Relaxed structures from a DFT study of an adlayer of NO on Si-terminated Mo3Si(110)

They can include metastable forms and reference structures, such as a clean host or a free molecule. Learned potentials proposed many of the starting structures, and made any amorphous part.

A slab (Mo48NOSi24), relaxed in rev-vdW-DF2 with the first 32 atoms held:
74
Lattice="11.9807 0 0 -3.9936 11.2955 0 0 0 22.5" pbc="T T F"
Si 5.99 0 6
Si 9.984 1.412 6
Si 1.997 2.824 6
Si 5.99 4.236 6
Si -1.997 5.648 6
Si 1.997 7.06 6
Si 5.99 8.472 6
Si -1.997 9.884 6
Mo 0.499 0.706 6.865
Mo 3.494 0.706 6.865
Mo -0.499 3.53 6.865
Mo 8.486 3.53 6.865
Mo 4.493 6.354 6.865
Mo 7.488 6.354 6.865
Mo 0.499 9.178 6.865
Mo 3.494 9.178 6.865
Mo 7.987 0.706 7.729
Mo 5.99 2.118 7.729
Mo 3.994 3.53 7.729
Mo 1.997 4.942 7.729
Mo 0 6.354 7.729
Mo -1.997 7.766 7.729
Mo 7.987 9.178 7.729
Mo 5.99 10.589 7.729
Mo 1.498 2.118 8.594
Mo 10.483 2.118 8.594
Mo 6.489 4.942 8.594
Mo 9.485 4.942 8.594
Mo 2.496 7.766 8.594
Mo 5.491 7.766 8.594
Mo -1.498 10.589 8.594
Mo 1.498 10.589 8.594
Si 0.009 0.015 9.434
Si 3.993 1.394 9.441
Si 7.998 2.837 9.434
Si -0.009 4.222 9.429
Si 4 5.66 9.43
Si 7.971 7.054 9.441
Si 0.009 8.482 9.43
Si 3.986 9.873 9.457
Mo 9.427 0.624 10.29
Mo 6.588 0.759 10.323
Mo 5.431 3.442 10.31
Mo 2.561 3.613 10.316
Mo 1.432 6.261 10.317
Mo -1.44 6.442 10.316
Mo -2.558 9.091 10.31
Mo 6.506 9.288 10.323
Mo 2.001 0.711 11.158
Mo 0.009 2.132 11.157
Mo 9.995 3.543 11.157
Mo 7.99 4.947 11.158
Mo 5.984 6.34 11.159
Mo 3.978 7.745 11.159
Mo 1.982 9.156 11.159
Mo -0.01 10.579 11.159
Mo 4.452 2.056 12.107
Mo 7.555 2.204 12.059
Mo 0.451 4.874 12.098
Mo 3.537 5.001 12.112
Mo 8.442 7.707 12.107
Mo -0.457 7.826 12.112
Mo 7.546 10.682 12.059
Mo 4.381 10.432 12.396
Si 5.988 0.075 12.675
Si 9.928 1.333 12.659
Si 2.048 2.889 12.69
Si 5.945 4.167 12.682
Si -1.952 5.718 12.69
Si 1.951 6.995 12.692
Si 6.062 8.494 12.675
Si -2.046 9.818 12.682
N 4.245 10.24 14.223
O 4.176 10.142 15.396

A slab (Mo48NOSi24), relaxed in rev-vdW-DF2 with the first 32 atoms held:
74
Lattice="11.9807 0 0 -3.9936 11.2955 0 0 0 22.5" pbc="T T F"
Si 5.99 0 6
Si 9.984 1.412 6
Si 1.997 2.824 6
Si 5.99 4.236 6
Si -1.997 5.648 6
Si 1.997 7.06 6
Si 5.99 8.472 6
Si -1.997 9.884 6
Mo 0.499 0.706 6.865
Mo 3.494 0.706 6.865
Mo -0.499 3.53 6.865
Mo 8.486 3.53 6.865
Mo 4.493 6.354 6.865
Mo 7.488 6.354 6.865
Mo 0.499 9.178 6.865
Mo 3.494 9.178 6.865
Mo 7.987 0.706 7.729
Mo 5.99 2.118 7.729
Mo 3.994 3.53 7.729
Mo 1.997 4.942 7.729
Mo 0 6.354 7.729
Mo -1.997 7.766 7.729
Mo 7.987 9.178 7.729
Mo 5.99 10.589 7.729
Mo 1.498 2.118 8.594
Mo 10.483 2.118 8.594
Mo 6.489 4.942 8.594
Mo 9.485 4.942 8.594
Mo 2.496 7.766 8.594
Mo 5.491 7.766 8.594
Mo -1.498 10.589 8.594
Mo 1.498 10.589 8.594
Si 0.006 0.022 9.447
Si 3.99 1.399 9.444
Si 7.991 2.826 9.432
Si -0.01 4.215 9.444
Si 4.007 5.655 9.439
Si 7.987 7.05 9.429
Si -0.001 8.483 9.422
Si 3.982 9.879 9.435
Mo 9.402 0.649 10.32
Mo 6.545 0.788 10.34
Mo 5.47 3.425 10.329
Mo 2.579 3.585 10.31
Mo 1.43 6.258 10.307
Mo -1.443 6.437 10.314
Mo -2.561 9.098 10.319
Mo 6.547 9.27 10.311
Mo 6.003 6.408 11.138
Mo 1.972 9.146 11.126
Mo 1.996 0.71 11.184
Mo 0.009 2.128 11.164
Mo 9.964 3.516 11.175
Mo 7.976 4.947 11.171
Mo 3.983 7.773 11.152
Mo -0.015 10.584 11.151
Mo 0.461 4.869 12.101
Mo 3.524 5.038 12.067
Mo 8.437 7.708 12.102
Mo -0.466 7.824 12.11
Mo 4.417 10.521 12.09
Mo 7.52 10.655 12.115
Mo 4.551 2.019 12.213
Mo 7.556 2.294 12.239
Si 9.946 1.335 12.697
Si 2.091 2.888 12.7
Si 5.893 4.386 12.717
Si -1.953 5.708 12.684
Si 1.927 7.002 12.681
Si 6.029 8.568 12.686
Si -2.045 9.821 12.693
Si 2.017 11.214 12.679
N 5.915 2.846 13.655
O 7.088 2.292 14.176

A slab (Mo48N4O4Si24), relaxed in rev-vdW-DF2 with the first 32 atoms held:
80
Lattice="11.9807 0 0 -3.9936 11.2955 0 0 0 22.5" pbc="T T F"
Si 5.99 0 6
Si 9.984 1.412 6
Si 1.997 2.824 6
Si 5.99 4.236 6
Si -1.997 5.648 6
Si 1.997 7.06 6
Si 5.99 8.472 6
Si -1.997 9.884 6
Mo 0.499 0.706 6.865
Mo 3.494 0.706 6.865
Mo -0.499 3.53 6.865
Mo 8.486 3.53 6.865
Mo 4.493 6.354 6.865
Mo 7.488 6.354 6.865
Mo 0.499 9.178 6.865
Mo 3.494 9.178 6.865
Mo 7.987 0.706 7.729
Mo 5.99 2.118 7.729
Mo 3.994 3.53 7.729
Mo 1.997 4.942 7.729
Mo 0 6.354 7.729
Mo -1.997 7.766 7.729
Mo 7.987 9.178 7.729
Mo 5.99 10.589 7.729
Mo 1.498 2.118 8.594
Mo 10.483 2.118 8.594
Mo 6.489 4.942 8.594
Mo 9.485 4.942 8.594
Mo 2.496 7.766 8.594
Mo 5.491 7.766 8.594
Mo -1.498 10.589 8.594
Mo 1.498 10.589 8.594
Si 0.006 0.01 9.439
Si 3.988 1.402 9.438
Si 7.993 2.833 9.439
Si -0.006 4.227 9.439
Si 3.999 5.658 9.439
Si 7.981 7.05 9.438
Si 0.006 8.48 9.439
Si 3.988 9.875 9.439
Mo 9.385 0.658 10.299
Mo 6.589 0.754 10.299
Mo 5.469 3.416 10.307
Mo 2.518 3.644 10.307
Mo 1.398 6.306 10.299
Mo -1.398 6.402 10.299
Mo -2.518 9.064 10.307
Mo 6.511 9.291 10.307
Mo 0.011 2.126 11.15
Mo 9.984 3.53 11.133
Mo 7.976 4.933 11.15
Mo 4.005 7.774 11.15
Mo 1.997 9.178 11.133
Mo -0.012 10.581 11.15
Mo 1.997 0.706 11.152
Mo 5.99 6.354 11.152
Mo 4.434 2.038 12.065
Mo 3.553 5.022 12.065
Mo 8.428 7.685 12.065
Mo 7.546 10.67 12.066
Mo 7.604 2.26 12.35
Mo -0.383 7.907 12.35
Mo 0.383 4.8 12.35
Mo 4.376 10.448 12.35
Si 5.972 0.071 12.644
Si 10.002 1.341 12.644
Si -2.015 5.719 12.644
Si 2.014 6.988 12.644
Si 2.071 2.865 12.678
Si 5.916 4.195 12.677
Si 6.064 8.513 12.678
Si -2.071 9.843 12.677
N 7.73 2.341 14.191
N 0.251 4.715 14.191
N -0.257 7.989 14.191
N 4.245 10.363 14.191
O 7.786 2.367 15.366
O 0.193 4.687 15.366
O -0.201 8.015 15.366
O 4.185 10.334 15.366

A slab (Mo48N4O4Si24), relaxed in rev-vdW-DF2 with the first 32 atoms held:
80
Lattice="11.9807 0 0 -3.9936 11.2955 0 0 0 22.5" pbc="T T F"
Si 5.99 0 6
Si 9.984 1.412 6
Si 1.997 2.824 6
Si 5.99 4.236 6
Si -1.997 5.648 6
Si 1.997 7.06 6
Si 5.99 8.472 6
Si -1.997 9.884 6
Mo 0.499 0.706 6.865
Mo 3.494 0.706 6.865
Mo -0.499 3.53 6.865
Mo 8.486 3.53 6.865
Mo 4.493 6.354 6.865
Mo 7.488 6.354 6.865
Mo 0.499 9.178 6.865
Mo 3.494 9.178 6.865
Mo 7.987 0.706 7.729
Mo 5.99 2.118 7.729
Mo 3.994 3.53 7.729
Mo 1.997 4.942 7.729
Mo 0 6.354 7.729
Mo -1.997 7.766 7.729
Mo 7.987 9.178 7.729
Mo 5.99 10.589 7.729
Mo 1.498 2.118 8.594
Mo 10.483 2.118 8.594
Mo 6.489 4.942 8.594
Mo 9.485 4.942 8.594
Mo 2.496 7.766 8.594
Mo 5.491 7.766 8.594
Mo -1.498 10.589 8.594
Mo 1.498 10.589 8.594
Si 0.017 0.002 9.448
Si 3.979 1.412 9.414
Si 8.001 2.824 9.414
Si -0.017 4.234 9.448
Si 3.988 5.665 9.422
Si 3.999 9.866 9.422
Si 7.984 7.037 9.453
Si 0.003 8.494 9.453
Mo 9.472 0.582 10.314
Mo 6.556 0.798 10.305
Mo 5.425 3.438 10.305
Mo 2.508 3.654 10.314
Mo 1.383 6.315 10.304
Mo -1.451 6.436 10.314
Mo -2.543 9.096 10.314
Mo 6.604 9.216 10.304
Mo 2.017 0.742 11.147
Mo 0 2.118 11.144
Mo 9.964 3.494 11.147
Mo 7.953 4.895 11.146
Mo 5.972 6.323 11.144
Mo 3.994 7.766 11.143
Mo 2.014 9.208 11.144
Mo 0.035 10.636 11.146
Mo 4.456 2.072 12.11
Mo 7.525 2.163 12.11
Mo 3.548 5.035 12.058
Mo 4.44 10.496 12.058
Mo 8.378 7.605 12.338
Mo -0.391 7.927 12.339
Mo 0.384 4.801 12.369
Mo 7.603 10.73 12.369
Si 9.968 5.635 12.616
Si 1.994 6.998 12.64
Si 5.993 8.533 12.64
Si -1.98 9.896 12.616
Si 6.042 0.07 12.691
Si 9.919 1.373 12.676
Si 2.062 2.863 12.676
Si 5.939 4.166 12.691
N 0.332 4.699 14.213
N 8.302 7.573 14.184
N -0.314 7.959 14.184
N 7.656 10.832 14.213
O 0.322 4.663 15.389
O 8.284 7.592 15.36
O -0.295 7.941 15.361
O 7.667 10.869 15.389

A slab (Mo48N4O4Si24), relaxed in rev-vdW-DF2 with the first 32 atoms held:
80
Lattice="11.9807 0 0 -3.9936 11.2955 0 0 0 22.5" pbc="T T F"
Si 5.99 0 6
Si 9.984 1.412 6
Si 1.997 2.824 6
Si 5.99 4.236 6
Si -1.997 5.648 6
Si 1.997 7.06 6
Si 5.99 8.472 6
Si -1.997 9.884 6
Mo 0.499 0.706 6.865
Mo 3.494 0.706 6.865
Mo -0.499 3.53 6.865
Mo 8.486 3.53 6.865
Mo 4.493 6.354 6.865
Mo 7.488 6.354 6.865
Mo 0.499 9.178 6.865
Mo 3.494 9.178 6.865
Mo 7.987 0.706 7.729
Mo 5.99 2.118 7.729
Mo 3.994 3.53 7.729
Mo 1.997 4.942 7.729
Mo 0 6.354 7.729
Mo -1.997 7.766 7.729
Mo 7.987 9.178 7.729
Mo 5.99 10.589 7.729
Mo 1.498 2.118 8.594
Mo 10.483 2.118 8.594
Mo 6.489 4.942 8.594
Mo 9.485 4.942 8.594
Mo 2.496 7.766 8.594
Mo 5.491 7.766 8.594
Mo -1.498 10.589 8.594
Mo 1.498 10.589 8.594
Si 0.01 0.008 9.437
Si 3.981 1.407 9.419
Si 7.99 2.827 9.432
Si -0.017 4.234 9.45
Si 3.997 5.66 9.437
Si 7.991 7.043 9.45
Si 0.012 8.488 9.445
Si 3.994 9.87 9.419
Mo 9.389 0.642 10.311
Mo 6.553 0.795 10.287
Mo 5.464 3.418 10.311
Mo 2.511 3.652 10.308
Mo 1.393 6.312 10.297
Mo -1.441 6.433 10.318
Mo -2.5 9.065 10.297
Mo 6.6 9.232 10.308
Mo 2.003 0.726 11.146
Mo 9.966 3.499 11.146
Mo 7.965 4.915 11.146
Mo 4.011 7.779 11.146
Mo 2.016 9.196 11.14
Mo 0.012 10.614 11.14
Mo -0.002 2.117 11.156
Mo 5.991 6.351 11.156
Mo 4.432 2.036 12.056
Mo 3.555 5.033 12.061
Mo 4.436 10.505 12.057
Mo 7.554 10.677 12.061
Mo -0.379 7.935 12.323
Mo 7.586 2.257 12.386
Mo 0.388 4.812 12.361
Mo 8.402 7.618 12.361
Si 9.976 5.636 12.618
Si 2.007 6.997 12.639
Si -2.058 9.872 12.639
Si 6.042 0.073 12.659
Si 9.981 1.326 12.683
Si 2.071 2.873 12.673
Si 5.91 4.205 12.682
Si 6.012 8.558 12.674
N 7.671 2.38 14.226
N 0.319 4.712 14.206
N 8.335 7.522 14.206
N -0.317 8.006 14.169
O -0.304 8.014 15.347
O 7.711 2.438 15.401
O 0.297 4.682 15.382
O 8.319 7.496 15.382

A slab (Mo48N4O4Si24), relaxed in rev-vdW-DF2 with the first 32 atoms held:
80
Lattice="11.9807 0 0 -3.9936 11.2955 0 0 0 22.5" pbc="T T F"
Si 5.99 0 6
Si 9.984 1.412 6
Si 1.997 2.824 6
Si 5.99 4.236 6
Si -1.997 5.648 6
Si 1.997 7.06 6
Si 5.99 8.472 6
Si -1.997 9.884 6
Mo 0.499 0.706 6.865
Mo 3.494 0.706 6.865
Mo -0.499 3.53 6.865
Mo 8.486 3.53 6.865
Mo 4.493 6.354 6.865
Mo 7.488 6.354 6.865
Mo 0.499 9.178 6.865
Mo 3.494 9.178 6.865
Mo 7.987 0.706 7.729
Mo 5.99 2.118 7.729
Mo 3.994 3.53 7.729
Mo 1.997 4.942 7.729
Mo 0 6.354 7.729
Mo -1.997 7.766 7.729
Mo 7.987 9.178 7.729
Mo 5.99 10.589 7.729
Mo 1.498 2.118 8.594
Mo 10.483 2.118 8.594
Mo 6.489 4.942 8.594
Mo 9.485 4.942 8.594
Mo 2.496 7.766 8.594
Mo 5.491 7.766 8.594
Mo -1.498 10.589 8.594
Mo 1.498 10.589 8.594
Si 0.017 0.004 9.447
Si 3.987 1.403 9.431
Si 8.004 2.825 9.425
Si -0.007 4.228 9.438
Si 3.989 5.664 9.425
Si 7.978 7.047 9.438
Si -0.002 8.489 9.447
Si 3.988 9.874 9.438
Mo 9.483 0.584 10.302
Mo 6.585 0.766 10.311
Mo 5.425 3.436 10.299
Mo 2.52 3.64 10.311
Mo 1.383 6.311 10.302
Mo -1.399 6.401 10.303
Mo -2.556 9.093 10.309
Mo 6.502 9.286 10.303
Mo 0.012 2.127 11.139
Mo 9.982 3.527 11.148
Mo 7.966 4.918 11.143
Mo 5.975 6.326 11.143
Mo 3.992 7.763 11.148
Mo 2.001 9.192 11.139
Mo 2.009 0.722 11.154
Mo 0.011 10.606 11.154
Mo 8.406 7.652 12.02
Mo 4.457 2.067 12.121
Mo 7.546 2.193 12.059
Mo 3.546 5.021 12.059
Mo 0.385 4.787 12.352
Mo -0.393 7.908 12.374
Mo 4.385 10.43 12.352
Mo 7.587 10.737 12.374
Si 9.914 1.394 12.638
Si -2.014 5.728 12.646
Si 2.003 6.988 12.638
Si 6.072 8.482 12.646
Si 5.996 0.076 12.682
Si 2.067 2.855 12.682
Si 5.935 4.158 12.678
Si -2.019 9.852 12.654
N 0.24 4.697 14.191
N -0.209 7.939 14.211
N 4.349 10.266 14.191
N 7.554 10.922 14.211
O 0.172 4.653 15.365
O -0.125 7.943 15.385
O 4.333 10.188 15.366
O 7.53 11.003 15.385

A slab (Mo48N8O8Si24), relaxed in rev-vdW-DF2 with the first 32 atoms held:
88
Lattice="11.9807 0 0 -3.9936 11.2955 0 0 0 22.5" pbc="T T F"
Si 5.99 0 6
Si 9.984 1.412 6
Si 1.997 2.824 6
Si 5.99 4.236 6
Si -1.997 5.648 6
Si 1.997 7.06 6
Si 5.99 8.472 6
Si -1.997 9.884 6
Mo 0.499 0.706 6.865
Mo 3.494 0.706 6.865
Mo -0.499 3.53 6.865
Mo 8.486 3.53 6.865
Mo 4.493 6.354 6.865
Mo 7.488 6.354 6.865
Mo 0.499 9.178 6.865
Mo 3.494 9.178 6.865
Mo 7.987 0.706 7.729
Mo 5.99 2.118 7.729
Mo 3.994 3.53 7.729
Mo 1.997 4.942 7.729
Mo 0 6.354 7.729
Mo -1.997 7.766 7.729
Mo 7.987 9.178 7.729
Mo 5.99 10.589 7.729
Mo 1.498 2.118 8.594
Mo 10.483 2.118 8.594
Mo 6.489 4.942 8.594
Mo 9.485 4.942 8.594
Mo 2.496 7.766 8.594
Mo 5.491 7.766 8.594
Mo -1.498 10.589 8.594
Mo 1.498 10.589 8.594
Si 0.007 0.009 9.433
Si 3.987 1.403 9.433
Si 7.994 2.833 9.433
Si -0.007 4.226 9.433
Si 4 5.657 9.433
Si 7.98 7.05 9.433
Si 0.007 8.481 9.433
Si 3.987 9.874 9.433
Mo 9.428 0.626 10.306
Mo 6.546 0.786 10.306
Mo 5.434 3.45 10.306
Mo 2.552 3.61 10.306
Mo 1.441 6.274 10.306
Mo -1.441 6.434 10.306
Mo -2.553 9.098 10.306
Mo 6.546 9.258 10.306
Mo 1.996 0.706 11.119
Mo -0.001 2.118 11.119
Mo 9.983 3.53 11.119
Mo 7.987 4.942 11.119
Mo 5.99 6.354 11.119
Mo 3.993 7.766 11.119
Mo 1.996 9.178 11.119
Mo -0.001 10.59 11.119
Mo 4.389 1.973 12.349
Mo 7.59 2.264 12.349
Mo 0.395 4.796 12.349
Mo 3.596 5.088 12.349
Mo 8.382 7.62 12.349
Mo -0.397 7.912 12.349
Mo 4.389 10.444 12.349
Mo 7.59 10.736 12.349
Si 9.986 1.417 12.618
Si 1.993 2.82 12.618
Si 5.992 4.241 12.618
Si 9.98 5.644 12.618
Si 1.999 7.065 12.618
Si 5.986 8.468 12.618
Si -1.995 9.889 12.618
Si 1.992 11.292 12.618
N 4.357 1.933 14.198
N 7.617 2.308 14.198
N 0.362 4.756 14.198
N 3.622 5.131 14.198
N 8.349 7.58 14.198
N -0.371 7.956 14.198
N 4.356 10.404 14.198
N 7.617 10.779 14.198
O 4.359 1.939 15.374
O 7.611 2.304 15.374
O 0.362 4.762 15.374
O 3.616 5.127 15.374
O 8.35 7.587 15.374
O -0.377 7.952 15.374
O 4.356 10.41 15.374
O 7.611 10.775 15.374

A slab (Mo48N8O8Si24), relaxed in rev-vdW-DF2 with the first 32 atoms held:
88
Lattice="11.9807 0 0 -3.9936 11.2955 0 0 0 22.5" pbc="T T F"
Si 5.99 0 6
Si 9.984 1.412 6
Si 1.997 2.824 6
Si 5.99 4.236 6
Si -1.997 5.648 6
Si 1.997 7.06 6
Si 5.99 8.472 6
Si -1.997 9.884 6
Mo 0.499 0.706 6.865
Mo 3.494 0.706 6.865
Mo -0.499 3.53 6.865
Mo 8.486 3.53 6.865
Mo 4.493 6.354 6.865
Mo 7.488 6.354 6.865
Mo 0.499 9.178 6.865
Mo 3.494 9.178 6.865
Mo 7.987 0.706 7.729
Mo 5.99 2.118 7.729
Mo 3.994 3.53 7.729
Mo 1.997 4.942 7.729
Mo 0 6.354 7.729
Mo -1.997 7.766 7.729
Mo 7.987 9.178 7.729
Mo 5.99 10.589 7.729
Mo 1.498 2.118 8.594
Mo 10.483 2.118 8.594
Mo 6.489 4.942 8.594
Mo 9.485 4.942 8.594
Mo 2.496 7.766 8.594
Mo 5.491 7.766 8.594
Mo -1.498 10.589 8.594
Mo 1.498 10.589 8.594
Si 0.014 0.016 9.445
Si 3.987 1.404 9.413
Si 7.995 2.829 9.439
Si 3.984 5.661 9.43
Si 7.98 7.05 9.44
Si 0.019 8.478 9.442
Si 4.009 9.881 9.43
Si -0.019 4.235 9.452
Mo 6.616 0.735 10.289
Mo 5.433 3.446 10.284
Mo 2.472 3.667 10.3
Mo 1.426 6.264 10.332
Mo -1.436 6.426 10.301
Mo -2.548 9.102 10.301
Mo 6.545 9.255 10.297
Mo 9.458 0.635 10.369
Mo 2.018 0.704 11.143
Mo 0.042 2.11 11.114
Mo 9.952 3.542 11.109
Mo 7.965 4.936 11.14
Mo 5.977 6.342 11.122
Mo 4.002 7.772 11.117
Mo 2.014 9.2 11.127
Mo 0.02 10.594 11.129
Mo 4.438 1.996 11.987
Mo 7.557 2.256 12.337
Mo -0.378 7.887 12.35
Mo 7.608 10.707 12.302
Mo 3.57 5.097 12.372
Mo 8.373 7.656 12.352
Mo 4.378 10.405 12.376
Si 5.948 4.205 12.642
Mo 0.302 4.688 12.567
Si 9.946 5.735 12.644
Si 2.01 7.087 12.609
Si 5.985 8.459 12.619
Si -1.98 9.864 12.616
Si 5.99 0.074 12.65
Si 2.172 2.836 12.672
Si 9.911 1.302 12.773
N -0.843 3.033 12.772
O 10.663 2.357 13.942
N 7.594 10.938 14.137
N 7.821 2.315 14.162
N 3.625 5.244 14.213
N 8.344 7.701 14.203
N -0.327 7.952 14.197
N 4.273 10.393 14.222
N 0.519 4.81 14.389
O 7.93 2.352 15.332
O 7.585 11.017 15.31
O 3.661 5.314 15.386
O 8.357 7.763 15.376
O -0.32 7.948 15.373
O 4.223 10.38 15.398
O 0.569 4.802 15.56

A slab (Mo48N8O8Si24), relaxed in rev-vdW-DF2 with the first 32 atoms held:
88
Lattice="11.9807 0 0 -3.9936 11.2955 0 0 0 22.5" pbc="T T F"
Si 5.99 0 6
Si 9.984 1.412 6
Si 1.997 2.824 6
Si 5.99 4.236 6
Si -1.997 5.648 6
Si 1.997 7.06 6
Si 5.99 8.472 6
Si -1.997 9.884 6
Mo 0.499 0.706 6.865
Mo 3.494 0.706 6.865
Mo -0.499 3.53 6.865
Mo 8.486 3.53 6.865
Mo 4.493 6.354 6.865
Mo 7.488 6.354 6.865
Mo 0.499 9.178 6.865
Mo 3.494 9.178 6.865
Mo 7.987 0.706 7.729
Mo 5.99 2.118 7.729
Mo 3.994 3.53 7.729
Mo 1.997 4.942 7.729
Mo 0 6.354 7.729
Mo -1.997 7.766 7.729
Mo 7.987 9.178 7.729
Mo 5.99 10.589 7.729
Mo 1.498 2.118 8.594
Mo 10.483 2.118 8.594
Mo 6.489 4.942 8.594
Mo 9.485 4.942 8.594
Mo 2.496 7.766 8.594
Mo 5.491 7.766 8.594
Mo -1.498 10.589 8.594
Mo 1.498 10.589 8.594
Si 0 0.004 9.431
Si 3.996 1.412 9.413
Si 7.992 2.818 9.433
Si -0.021 4.231 9.43
Si 3.994 5.651 9.427
Si 7.99 7.075 9.445
Si 0.001 8.485 9.438
Si 4.003 9.87 9.433
Mo 9.437 0.609 10.32
Mo 6.595 0.74 10.339
Mo 5.433 3.452 10.295
Mo 2.505 3.647 10.292
Mo 1.427 6.275 10.304
Mo -1.455 6.441 10.3
Mo 6.567 9.264 10.332
Mo -2.53 9.127 10.381
Mo 1.964 0.76 11.043
Mo -0.021 2.14 11.123
Mo 9.967 3.522 11.135
Mo 7.978 4.925 11.127
Mo 5.994 6.333 11.126
Mo 4.019 7.753 11.109
Mo 2.02 9.136 11.082
Mo 0.049 10.621 11.078
Mo 4.289 2.024 12.027
Mo 0.373 4.816 12.347
Mo -0.39 7.917 12.293
Mo 7.547 2.221 12.383
Mo 3.586 5.078 12.371
Mo 8.392 7.625 12.359
Mo 4.431 10.412 12.422
Mo 7.706 10.756 12.359
Si 9.973 1.382 12.642
Si 1.996 2.858 12.647
Si 5.966 4.21 12.636
Si 9.97 5.649 12.62
Si 2.001 7.068 12.613
Si 6.005 8.441 12.629
Si 2.054 11.217 12.703
Si -1.783 10.085 12.77
N 4.278 0.169 13.034
O -0.739 10.972 13.934
N -0.442 8.073 14.133
N 7.408 2.217 14.23
N 0.383 4.793 14.196
N 3.586 5.174 14.22
N 8.392 7.636 14.209
N 7.907 10.797 14.197
N 4.546 10.343 14.265
O -0.462 8.115 15.308
O 7.306 2.16 15.4
O 0.399 4.805 15.371
O 3.582 5.194 15.395
O 8.409 7.675 15.385
O 4.649 10.338 15.436
O 7.981 10.828 15.372

A slab (Mo48N8O8Si24), relaxed in rev-vdW-DF2 with the first 32 atoms held:
88
Lattice="11.9807 0 0 -3.9936 11.2955 0 0 0 22.5" pbc="T T F"
Si 5.99 0 6
Si 9.984 1.412 6
Si 1.997 2.824 6
Si 5.99 4.236 6
Si -1.997 5.648 6
Si 1.997 7.06 6
Si 5.99 8.472 6
Si -1.997 9.884 6
Mo 0.499 0.706 6.865
Mo 3.494 0.706 6.865
Mo -0.499 3.53 6.865
Mo 8.486 3.53 6.865
Mo 4.493 6.354 6.865
Mo 7.488 6.354 6.865
Mo 0.499 9.178 6.865
Mo 3.494 9.178 6.865
Mo 7.987 0.706 7.729
Mo 5.99 2.118 7.729
Mo 3.994 3.53 7.729
Mo 1.997 4.942 7.729
Mo 0 6.354 7.729
Mo -1.997 7.766 7.729
Mo 7.987 9.178 7.729
Mo 5.99 10.589 7.729
Mo 1.498 2.118 8.594
Mo 10.483 2.118 8.594
Mo 6.489 4.942 8.594
Mo 9.485 4.942 8.594
Mo 2.496 7.766 8.594
Mo 5.491 7.766 8.594
Mo -1.498 10.589 8.594
Mo 1.498 10.589 8.594
Si 0.012 0.019 9.446
Si 3.995 1.406 9.435
Si 8.008 2.833 9.434
Si -0.005 4.229 9.449
Si 3.989 5.664 9.416
Si 7.976 7.051 9.442
Si 0.006 8.482 9.425
Si 3.995 9.884 9.442
Mo 6.567 0.768 10.309
Mo 5.49 3.419 10.281
Mo 2.551 3.626 10.301
Mo 1.36 6.304 10.315
Mo -1.44 6.434 10.313
Mo -2.553 9.113 10.285
Mo 6.536 9.27 10.307
Mo 9.451 0.643 10.358
Mo 2.023 0.721 11.138
Mo 0.035 2.12 11.12
Mo 9.962 3.556 11.114
Mo 7.966 4.947 11.139
Mo 5.978 6.355 11.129
Mo 3.986 7.767 11.13
Mo 1.992 9.163 11.124
Mo 0.003 10.587 11.115
Mo 3.555 5.069 12.003
Mo 7.581 2.277 12.282
Mo 8.375 7.676 12.341
Mo 7.612 10.723 12.308
Mo 4.46 1.983 12.37
Mo -0.385 7.903 12.351
Mo 4.372 10.428 12.387
Si 5.909 4.231 12.644
Mo 0.334 4.711 12.599
Si 9.936 5.742 12.646
Si 2.005 6.999 12.637
Si 5.98 8.474 12.617
Si -1.984 9.876 12.617
Si 1.995 11.268 12.611
Si 2.128 2.848 12.66
Si 9.92 1.316 12.769
N -0.837 3.06 12.78
O 10.656 2.377 13.944
N 7.764 2.369 14.118
N 7.581 10.935 14.143
N 4.536 1.869 14.219
N 8.324 7.687 14.194
N -0.281 7.959 14.193
N 4.329 10.376 14.237
N 0.5 4.877 14.425
O 7.831 2.407 15.292
O 7.562 11.011 15.316
O 4.591 1.844 15.392
O 8.33 7.738 15.367
O -0.248 7.975 15.37
O 4.309 10.354 15.413
O 0.561 4.889 15.594
